Relaxed surfaces of Y4AlN3 (P63/mmc)

Miller indices refer to the conventional cell with roughly a = 3.5 Å, c = 26.7 Å. A slab's termination, or an adsorbate's site, needn't be the most stable one. Unless it was free, the lattice is the bulk crystal's, which may come from another functional.

A (20-23) slab (14 Al, 42 N and 56 Y atoms), relaxed in r2SCAN with the first 68 atoms held:
112
Lattice="3.478 0 0 1.739 54.116 0 0 0 29.9753" pbc="T T F"
Y 1.739 29.891 12.005
N 1.739 42.124 12.04
N 3.478 12.146 12.055
N 3.478 36.284 12.07
Y 3.478 48.517 12.105
Al 1.739 18.889 12.179
N 3.478 1.495 12.288
Y 3.478 26.993 12.533
Y 3.478 16.236 12.748
Y 1.739 10.619 12.815
Y 1.739 34.862 12.847
Y 3.478 40.48 12.78
N 3.478 52.607 12.797
Y 1.739 24.106 13.062
N 1.739 49.603 13.307
Al 3.478 32.209 13.416
Y 1.739 2.582 13.49
N 1.739 14.814 13.525
N 1.739 38.952 13.54
N 3.478 8.975 13.554
Y 3.478 21.207 13.589
Al 3.478 45.696 13.664
N 1.739 28.301 13.773
Y 1.739 53.799 14.018
Y 1.739 43.043 14.233
Y 1.739 7.553 14.332
Y 3.478 13.17 14.265
N 3.478 25.298 14.282
Y 3.478 37.425 14.299
Y 3.478 50.912 14.547
N 1.739 22.294 14.792
Al 3.478 4.899 14.901
N 1.739 11.643 15.025
Y 3.478 29.388 14.975
N 1.739 35.781 15.039
N 3.478 41.621 15.01
Al 3.478 18.387 15.148
Y 1.739 48.014 15.074
N 1.739 0.992 15.257
Y 1.739 26.49 15.502
Y 1.739 15.733 15.717
Y 1.739 39.977 15.75
Y 3.478 10.116 15.784
Y 3.478 34.359 15.817
N 1.739 52.104 15.767
Y 3.478 23.603 16.032
N 3.478 49.101 16.277
Al 1.739 31.706 16.386
Y 3.478 2.079 16.46
N 1.739 8.472 16.524
N 3.478 14.311 16.495
N 3.478 38.45 16.51
Y 1.739 20.704 16.559
Al 1.739 45.193 16.633
N 3.478 27.799 16.742
Y 3.478 53.296 16.987
Y 1.739 12.667 17.235
Y 3.478 42.54 17.202
Y 3.478 7.05 17.302
N 1.739 24.795 17.252
Y 1.739 36.922 17.269
Y 1.739 50.409 17.517
N 3.478 21.791 17.762
Al 1.739 4.396 17.871
Y 1.739 28.885 17.945
N 3.478 11.14 17.994
N 3.478 35.278 18.009
N 1.739 41.118 17.98
Y 3.478 22.064 7.824
Y 1.739 43.944 8.389
N 1.739 23.021 8.803
N 3.478 42.618 9.141
Al 3.478 46.438 9.254
Y 1.739 49.091 9.263
Al 3.478 19.249 9.694
Y 1.739 16.637 9.804
Y 1.739 40.959 9.931
Y 3.478 24.569 10.176
N 3.478 50.085 10.371
N 3.478 15.294 10.612
Y 1.739 21.65 10.71
N 3.478 39.493 10.654
N 1.739 25.495 11.28
Y 3.478 43.56 11.274
Al 1.739 46.1 11.309
Y 1.739 13.658 11.38
N 3.478 28.839 11.369
Y 1.739 37.9 11.386
Y 1.739 51.543 11.654
N 3.478 22.794 11.812
N 3.478 0.408 18.339
Y 3.478 26.027 18.431
Al 3.478 31.326 18.622
Y 1.739 9.638 18.665
Y 3.478 39.502 18.661
N 3.478 51.662 18.726
Y 1.739 33.857 18.776
Y 1.739 23.071 18.889
N 3.478 8.04 19.434
N 1.739 37.914 19.395
Y 1.739 1.618 19.482
N 1.739 27.225 19.782
Y 1.739 52.729 19.817
Al 3.478 4.172 19.905
Y 3.478 36.453 20.12
Y 1.739 6.71 20.234
N 3.478 24.336 20.157
Al 1.739 31.031 20.659
Y 3.478 28.428 20.919
N 1.739 34.798 20.92
Y 1.739 25.38 21.235
Y 3.478 33.474 21.662

A (1 0 -1 11) slab (12 Al, 36 N and 48 Y atoms), relaxed in r2SCAN with the first 36 atoms held:
96
Lattice="3.478 0 0 1.739 42.5379 0 0 0 26.5318" pbc="T T F"
Y 1.739 10.013 11.326
Y 1.739 35.756 11.279
Y 3.478 1.072 11.428
N 1.739 33.394 11.548
Y 1.739 30.891 11.641
Al 1.739 18.023 11.668
N 1.739 2.652 11.789
N 1.739 28.462 11.826
N 3.478 11.734 11.862
Y 1.739 26.033 12.011
Al 1.739 38.901 11.983
N 1.739 23.53 12.104
Y 1.739 13.314 12.224
Y 3.478 4.373 12.326
Y 1.739 21.168 12.373
N 1.739 6.02 12.77
Y 3.478 7.667 13.215
Y 3.478 33.41 13.168
Y 3.478 41.264 13.317
N 3.478 31.048 13.437
Y 3.478 28.544 13.53
Al 3.478 15.677 13.558
N 3.478 0.306 13.678
N 3.478 26.116 13.715
N 1.739 9.388 13.752
Y 3.478 23.687 13.9
Al 3.478 36.555 13.872
N 3.478 21.184 13.993
Y 3.478 10.968 14.113
Y 1.739 2.027 14.215
Y 3.478 18.822 14.262
N 3.478 3.674 14.659
Y 1.739 5.32 15.104
Y 1.739 31.064 15.057
Y 1.739 38.918 15.206
N 1.739 28.702 15.326
Y 3.478 5.903 7.68
N 1.739 37.508 7.903
Y 1.739 35.389 8.01
N 1.739 7.309 8.111
Y 1.739 18.023 8.193
N 3.478 16.807 8.281
Y 1.739 30.684 8.319
N 1.739 32.953 8.284
Y 1.739 26.127 8.521
Al 3.478 0.503 8.56
Y 3.478 9.056 8.636
N 1.739 28.244 8.588
Al 1.739 21.303 9.03
Y 3.478 38.141 8.973
N 1.739 10.655 9.086
Y 1.739 3.342 9.503
Y 3.478 12.299 9.502
N 3.478 35.58 9.601
Y 3.478 33.162 9.718
N 3.478 4.959 9.8
N 3.478 30.749 9.844
N 1.739 13.919 10.046
Al 3.478 41.418 10.03
Y 3.478 15.596 10.07
N 3.478 25.851 10.054
Y 3.478 28.392 10.106
Al 3.478 19.702 10.304
Y 1.739 6.688 10.457
Y 3.478 23.527 10.464
N 3.478 8.359 10.849
Al 1.739 34.911 15.288
Y 1.739 26.175 15.413
N 3.478 40.531 15.623
N 3.478 7.067 15.728
N 1.739 23.731 15.705
Al 1.739 13.191 15.765
Y 1.739 21.296 15.77
Y 1.739 8.684 16.036
N 1.739 18.849 16.028
Y 1.739 42.235 16.053
Y 1.739 16.445 16.172
Al 3.478 33.281 16.56
N 1.739 1.36 16.651
Y 3.478 3.031 16.984
Y 3.478 28.732 16.956
Al 3.478 11.344 17.138
N 3.478 21.301 17.249
N 3.478 26.367 17.248
Y 3.478 36.659 17.165
Y 3.478 23.56 17.337
N 1.739 4.795 17.41
Y 3.478 19.038 17.55
N 1.739 38.194 17.459
N 3.478 16.536 17.576
Y 3.478 6.168 17.864
Y 3.478 39.893 17.873
Y 3.478 14.472 18.259
N 1.739 41.562 18.359
Y 1.739 26.355 18.679
Y 1.739 0.484 18.798

A (0001) slab with O added as an adsorbate (6 Al, 18 N, 1 O and 24 Y atoms), relaxed in r2SCAN with the first 24 atoms held:
49
Lattice="0 6.0241 0 -5.217 3.012 0 0 0 39.4573" pbc="T T F"
Al -1.739 1.004 6.47
Al -3.478 4.016 6.47
Al 0 4.016 6.47
Y 0 0 8.917
Y -1.739 3.012 8.917
Y -3.478 6.024 8.917
N -3.478 2.008 10.193
N 0 2.008 10.193
N -1.739 5.02 10.193
Y -1.739 1.004 11.691
Y -3.478 4.016 11.691
Y 0 4.016 11.691
N 0 0 13.07
N -1.739 3.012 13.07
N -3.478 6.024 13.07
Y -3.478 2.008 14.448
Y 0 2.008 14.448
Y -1.739 5.02 14.448
N -1.739 1.004 15.946
N -3.478 4.016 15.946
N 0 4.016 15.946
Y 0 0 17.218
Y -1.739 3.012 17.218
Y -3.478 6.024 17.218
Al -3.474 2.009 19.749
Al -5.216 5.017 19.749
Al -1.743 5.023 19.749
Y 0 0 22.281
Y -1.739 3.012 22.281
Y -3.478 6.024 22.282
N -1.739 1.004 23.544
N -3.478 4.016 23.544
N 0 4.016 23.541
Y -3.474 2.011 25.059
Y 0 2.003 25.059
Y -1.743 5.022 25.059
N 0 0.002 26.412
N -1.741 3.011 26.412
N -3.476 6.023 26.412
Y -1.739 1.004 27.843
Y -3.478 4.016 27.843
Y 0 4.016 27.79
N 0 2.044 29.273
N -1.708 5.002 29.272
N -3.509 8.014 29.273
Y -1.647 3.066 30.625
Y 0 5.917 30.625
Y -3.571 6.078 30.625
O 0 4.016 31.612

A (0001) slab (6 Al, 18 N and 24 Y atoms), relaxed in r2SCAN with the first 24 atoms held:
48
Lattice="0 6.0241 0 -5.217 3.012 0 0 0 39.4573" pbc="T T F"
Al -1.739 1.004 6.47
Al -3.478 4.016 6.47
Al 0 4.016 6.47
Y 0 0 8.917
Y -1.739 3.012 8.917
Y -3.478 6.024 8.917
N -3.478 2.008 10.193
N 0 2.008 10.193
N -1.739 5.02 10.193
Y -1.739 1.004 11.691
Y -3.478 4.016 11.691
Y 0 4.016 11.691
N 0 0 13.07
N -1.739 3.012 13.07
N -3.478 6.024 13.07
Y -3.478 2.008 14.448
Y 0 2.008 14.448
Y -1.739 5.02 14.448
N -1.739 1.004 15.946
N -3.478 4.016 15.946
N 0 4.016 15.946
Y 0 0 17.218
Y -1.739 3.012 17.218
Y -3.478 6.024 17.218
Al -5.032 5.127 19.757
Al -1.926 5.128 19.757
Al -3.478 7.818 19.757
Y -0.002 0.002 22.265
Y -1.742 3.013 22.265
Y -3.481 6.026 22.349
N -1.726 1.016 23.543
N -3.482 3.999 23.543
N -0.02 4.028 23.542
Y -3.481 2.017 25.069
Y -0.009 2.007 25.069
Y -1.737 5.019 25.069
N -0.005 0.003 26.413
N -1.744 3.015 26.413
N -3.483 6.027 26.412
Y -3.482 4.019 27.816
Y -0.003 4.018 27.816
Y -1.744 7.03 27.816
N -3.484 2.011 29.305
N -0.006 2.011 29.305
N -1.744 5.023 29.305
Y -0.005 0.003 30.576
Y -1.744 3.015 30.576
Y -3.483 6.027 30.578

A (0001) slab (2 Al, 6 N and 8 Y atoms), relaxed in RPBE with the first 11 atoms held:
16
Lattice="3.5084 0 0 -1.7542 3.0383 0 0 0 39.6766" pbc="T T F"
N 0 2.026 11.472
Y 1.754 1.013 12.992
N 0 0 14.382
Y 0 2.026 15.771
N 1.754 1.013 17.291
Y 0 0 18.563
Al 0 2.026 21.113
Y 0 0 23.663
N 1.754 1.013 24.935
Y 0 2.026 26.456
N 0 0 27.845
Al 1.754 1.013 7.712
Y 0 0 10.195
Y 1.754 1.013 29.227
N 0 2.026 30.768
Y 0 0 32.015

A (0001) slab with N added as an adsorbate (6 Al, 19 N and 24 Y atoms), relaxed in RPBE with the first 39 atoms held:
49
Lattice="0 6.0767 0 -5.2625 3.0383 0 0 0 39.6766" pbc="T T F"
Al -1.754 1.013 6.462
Al -3.508 4.051 6.462
Al 0 4.051 6.462
Y 0 0 8.945
Y -1.754 3.038 8.945
Y -3.508 6.077 8.945
N -3.508 2.026 10.222
N 0 2.026 10.222
N -1.754 5.064 10.222
Y -1.754 1.013 11.742
Y -3.508 4.051 11.742
Y 0 4.051 11.742
N 0 0 13.132
N -1.754 3.038 13.132
N -3.508 6.077 13.132
Y -3.508 2.026 14.521
Y 0 2.026 14.521
Y -1.754 5.064 14.521
N -1.754 1.013 16.041
N -3.508 4.051 16.041
N 0 4.051 16.041
Y 0 0 17.313
Y -1.754 3.038 17.313
Y -3.508 6.077 17.313
Al -3.508 2.026 19.863
Al 0 2.026 19.863
Al -1.754 5.064 19.863
Y 0 0 22.413
Y -1.754 3.038 22.413
Y -3.508 6.077 22.413
N -1.754 1.013 23.685
N -3.508 4.051 23.685
N 0 4.051 23.685
Y -3.508 2.026 25.206
Y 0 2.026 25.206
Y -1.754 5.064 25.206
N 0 0 26.595
N -1.754 3.038 26.595
N -3.508 6.077 26.595
Y -1.754 1.013 27.95
Y -3.508 4.051 28.019
Y 0 4.051 28.019
N -3.481 2.01 29.472
N -0.028 2.01 29.472
N -1.754 5.096 29.472
Y -0.126 0.073 30.808
Y -1.754 2.893 30.808
Y -3.382 6.149 30.808
N -1.754 1.013 31.87

A (0001) slab with N added as an adsorbate (6 Al, 19 N and 24 Y atoms), relaxed in RPBE with the first 42 atoms held:
49
Lattice="0 6.0767 0 -5.2625 3.0383 0 0 0 39.6766" pbc="T T F"
Y 0 0 6.412
Y -1.754 3.038 6.412
Y -3.508 6.077 6.412
N -3.508 2.026 7.659
N 0 2.026 7.659
N -1.754 5.064 7.659
Y -1.754 1.013 9.199
Y -3.508 4.051 9.199
Y 0 4.051 9.199
N 0 0 10.582
N -1.754 3.038 10.582
N -3.508 6.077 10.582
Y -3.508 2.026 11.971
Y 0 2.026 11.971
Y -1.754 5.064 11.971
N -1.754 1.013 13.492
N -3.508 4.051 13.492
N 0 4.051 13.492
Y 0 0 14.764
Y -1.754 3.038 14.764
Y -3.508 6.077 14.764
Al -3.508 2.026 17.313
Al 0 2.026 17.313
Al -1.754 5.064 17.313
Y 0 0 19.863
Y -1.754 3.038 19.863
Y -3.508 6.077 19.863
N -1.754 1.013 21.135
N -3.508 4.051 21.135
N 0 4.051 21.135
Y -3.508 2.026 22.656
Y 0 2.026 22.656
Y -1.754 5.064 22.656
N 0 0 24.045
N -1.754 3.038 24.045
N -3.508 6.077 24.045
Y -1.754 1.013 25.434
Y -3.508 4.051 25.434
Y 0 4.051 25.434
N -3.508 2.026 26.955
N 0 2.026 26.955
N -1.754 5.064 26.955
Y 0 0 28.141
Y -1.754 3.038 28.279
Y -3.508 6.077 28.279
Al -1.57 0.907 30.666
Al -3.685 3.949 30.664
Al 0 4.255 30.664
N -5.258 3.036 31.148

A (0001) slab with H added as an adsorbate (6 Al, 1 H, 18 N and 24 Y atoms), relaxed in RPBE with the first 39 atoms held:
49
Lattice="0 6.0767 0 -5.2625 3.0383 0 0 0 39.6766" pbc="T T F"
Al -1.754 1.013 6.462
Al -3.508 4.051 6.462
Al 0 4.051 6.462
Y 0 0 8.945
Y -1.754 3.038 8.945
Y -3.508 6.077 8.945
N -3.508 2.026 10.222
N 0 2.026 10.222
N -1.754 5.064 10.222
Y -1.754 1.013 11.742
Y -3.508 4.051 11.742
Y 0 4.051 11.742
N 0 0 13.132
N -1.754 3.038 13.132
N -3.508 6.077 13.132
Y -3.508 2.026 14.521
Y 0 2.026 14.521
Y -1.754 5.064 14.521
N -1.754 1.013 16.041
N -3.508 4.051 16.041
N 0 4.051 16.041
Y 0 0 17.313
Y -1.754 3.038 17.313
Y -3.508 6.077 17.313
Al -3.508 2.026 19.863
Al 0 2.026 19.863
Al -1.754 5.064 19.863
Y 0 0 22.413
Y -1.754 3.038 22.413
Y -3.508 6.077 22.413
N -1.754 1.013 23.685
N -3.508 4.051 23.685
N 0 4.051 23.685
Y -3.508 2.026 25.206
Y 0 2.026 25.206
Y -1.754 5.064 25.206
N 0 0 26.595
N -1.754 3.038 26.595
N -3.508 6.077 26.595
Y -1.754 1.013 27.973
Y -3.508 4.051 27.973
Y 0 4.051 27.97
N 0 2.041 29.524
N -1.741 5.056 29.525
N -3.522 8.095 29.524
Y -1.726 3.055 30.754
Y -0.001 6.043 30.754
Y -3.538 6.094 30.754
H -0.001 4.052 31.782

A (0001) slab with H added as an adsorbate (6 Al, 1 H, 18 N and 24 Y atoms), relaxed in RPBE with the first 39 atoms held:
49
Lattice="0 6.0767 0 -5.2625 3.0383 0 0 0 39.6766" pbc="T T F"
Al -1.754 1.013 6.462
Al -3.508 4.051 6.462
Al 0 4.051 6.462
Y 0 0 8.945
Y -1.754 3.038 8.945
Y -3.508 6.077 8.945
N -3.508 2.026 10.222
N 0 2.026 10.222
N -1.754 5.064 10.222
Y -1.754 1.013 11.742
Y -3.508 4.051 11.742
Y 0 4.051 11.742
N 0 0 13.132
N -1.754 3.038 13.132
N -3.508 6.077 13.132
Y -3.508 2.026 14.521
Y 0 2.026 14.521
Y -1.754 5.064 14.521
N -1.754 1.013 16.041
N -3.508 4.051 16.041
N 0 4.051 16.041
Y 0 0 17.313
Y -1.754 3.038 17.313
Y -3.508 6.077 17.313
Al -3.508 2.026 19.863
Al 0 2.026 19.863
Al -1.754 5.064 19.863
Y 0 0 22.413
Y -1.754 3.038 22.413
Y -3.508 6.077 22.413
N -1.754 1.013 23.685
N -3.508 4.051 23.685
N 0 4.051 23.685
Y -3.508 2.026 25.206
Y 0 2.026 25.206
Y -1.754 5.064 25.206
N 0 0 26.595
N -1.754 3.038 26.595
N -3.508 6.077 26.595
Y -3.504 4.049 27.986
Y 0 4.055 27.985
Y -1.758 7.087 27.986
N 0 2.026 29.429
N -3.509 2.026 29.555
N -1.753 5.065 29.555
Y 0 0.074 30.791
Y -1.688 3.002 30.79
Y -3.575 6.04 30.79
H 0 2.023 32.032

A (0001) slab with OH added as an adsorbate (6 Al, 1 H, 18 N, 1 O and 24 Y atoms), relaxed in RPBE with the first 39 atoms held:
50
Lattice="0 6.0767 0 -5.2625 3.0383 0 0 0 39.6766" pbc="T T F"
Al -1.754 1.013 6.462
Al -3.508 4.051 6.462
Al 0 4.051 6.462
Y 0 0 8.945
Y -1.754 3.038 8.945
Y -3.508 6.077 8.945
N -3.508 2.026 10.222
N 0 2.026 10.222
N -1.754 5.064 10.222
Y -1.754 1.013 11.742
Y -3.508 4.051 11.742
Y 0 4.051 11.742
N 0 0 13.132
N -1.754 3.038 13.132
N -3.508 6.077 13.132
Y -3.508 2.026 14.521
Y 0 2.026 14.521
Y -1.754 5.064 14.521
N -1.754 1.013 16.041
N -3.508 4.051 16.041
N 0 4.051 16.041
Y 0 0 17.313
Y -1.754 3.038 17.313
Y -3.508 6.077 17.313
Al -3.508 2.026 19.863
Al 0 2.026 19.863
Al -1.754 5.064 19.863
Y 0 0 22.413
Y -1.754 3.038 22.413
Y -3.508 6.077 22.413
N -1.754 1.013 23.685
N -3.508 4.051 23.685
N 0 4.051 23.685
Y -3.508 2.026 25.206
Y 0 2.026 25.206
Y -1.754 5.064 25.206
N 0 0 26.595
N -1.754 3.038 26.595
N -3.508 6.077 26.595
Y -1.754 1.013 27.975
Y -3.508 4.051 27.975
Y 0 4.051 27.967
N 0 2.062 29.526
N -1.723 5.045 29.526
N -3.54 8.084 29.526
Y -1.718 3.059 30.765
Y -0.001 6.034 30.764
Y -3.545 6.098 30.765
O 0 4.051 32.064
H 0 4.051 33.033

A (0001) slab with OH added as an adsorbate (6 Al, 1 H, 18 N, 1 O and 24 Y atoms), relaxed in RPBE with the first 39 atoms held:
50
Lattice="0 6.0767 0 -5.2625 3.0383 0 0 0 39.6766" pbc="T T F"
Al -1.754 1.013 6.462
Al -3.508 4.051 6.462
Al 0 4.051 6.462
Y 0 0 8.945
Y -1.754 3.038 8.945
Y -3.508 6.077 8.945
N -3.508 2.026 10.222
N 0 2.026 10.222
N -1.754 5.064 10.222
Y -1.754 1.013 11.742
Y -3.508 4.051 11.742
Y 0 4.051 11.742
N 0 0 13.132
N -1.754 3.038 13.132
N -3.508 6.077 13.132
Y -3.508 2.026 14.521
Y 0 2.026 14.521
Y -1.754 5.064 14.521
N -1.754 1.013 16.041
N -3.508 4.051 16.041
N 0 4.051 16.041
Y 0 0 17.313
Y -1.754 3.038 17.313
Y -3.508 6.077 17.313
Al -3.508 2.026 19.863
Al 0 2.026 19.863
Al -1.754 5.064 19.863
Y 0 0 22.413
Y -1.754 3.038 22.413
Y -3.508 6.077 22.413
N -1.754 1.013 23.685
N -3.508 4.051 23.685
N 0 4.051 23.685
Y -3.508 2.026 25.206
Y 0 2.026 25.206
Y -1.754 5.064 25.206
N 0 0 26.595
N -1.754 3.038 26.595
N -3.508 6.077 26.595
Y -3.503 4.048 27.983
Y 0 4.058 27.983
Y -1.76 7.086 27.983
N 0 2.026 29.446
N -3.508 2.026 29.546
N -1.754 5.064 29.546
Y 0 0.062 30.773
Y -1.701 3.008 30.773
Y -3.562 6.046 30.773
O 0 2.026 32.157
H 0 2.027 33.127
